Relaxed crystal structures

VO2 (P4/nmm), relaxed in r2SCAN+U:
{"group": "P4/nmm", "origin": 2, "cell": {"a": 3.855, "c": 4.292}, "sites": [["V", "2c", 0.25, 0.25, 0.1441], ["O", "2c", 0.25, 0.25, 0.5123], ["O", "2a", 0.75, 0.25, 0]]}

MgV3O7 (Cm), relaxed in r2SCAN+U:
{"group": "Cm", "cell": {"a": 7.372, "b": 7.369, "c": 5.452, "beta": 117.12}, "sites": [["Mg", "2a", 0.049, 0, 0.2396], ["V", "2a", 0.5629, 0, 0.1875], ["V", "4b", 0.1989, 0.2371, 0.8812], ["O", "2a", 0.7183, 0, 0.5075], ["O", "4b", 0.0902, 0.1757, 0.5616], ["O", "2a", 0.2645, 0, 0.0842], ["O", "2a", 0.7365, 0, 1.0075], ["O", "4b", 0.9957, 0.2558, 1.0207]]}

MgV3O7 (Pmmn), relaxed in r2SCAN+U:
{"group": "Pmmn", "origin": 2, "cell": {"a": 5.244, "b": 10.034, "c": 5.006}, "sites": [["Mg", "2a", 0.25, 0.25, 0.1976], ["V", "2b", 0.25, 0.75, 0.4306], ["V", "4e", 0.25, 0.026, 0.6391], ["O", "2b", 0.25, 0.75, 0.1106], ["O", "4e", 0.25, 0.0944, 0.9326], ["O", "8g", 0.0051, 0.6197, 0.5736]]}

VO (Cmcm), relaxed in r2SCAN+U:
{"group": "Cmcm", "cell": {"a": 3.084, "b": 4.975, "c": 20.867}, "sites": [["V", "8f", 0, 0.3473, 0.0619], ["V", "8f", 0, 0.3479, 0.1872], ["O", "4a", 0, 0, 0], ["O", "4c", 0, 0.0033, 0.25], ["O", "8f", 0, 0.3076, 0.6245]]}
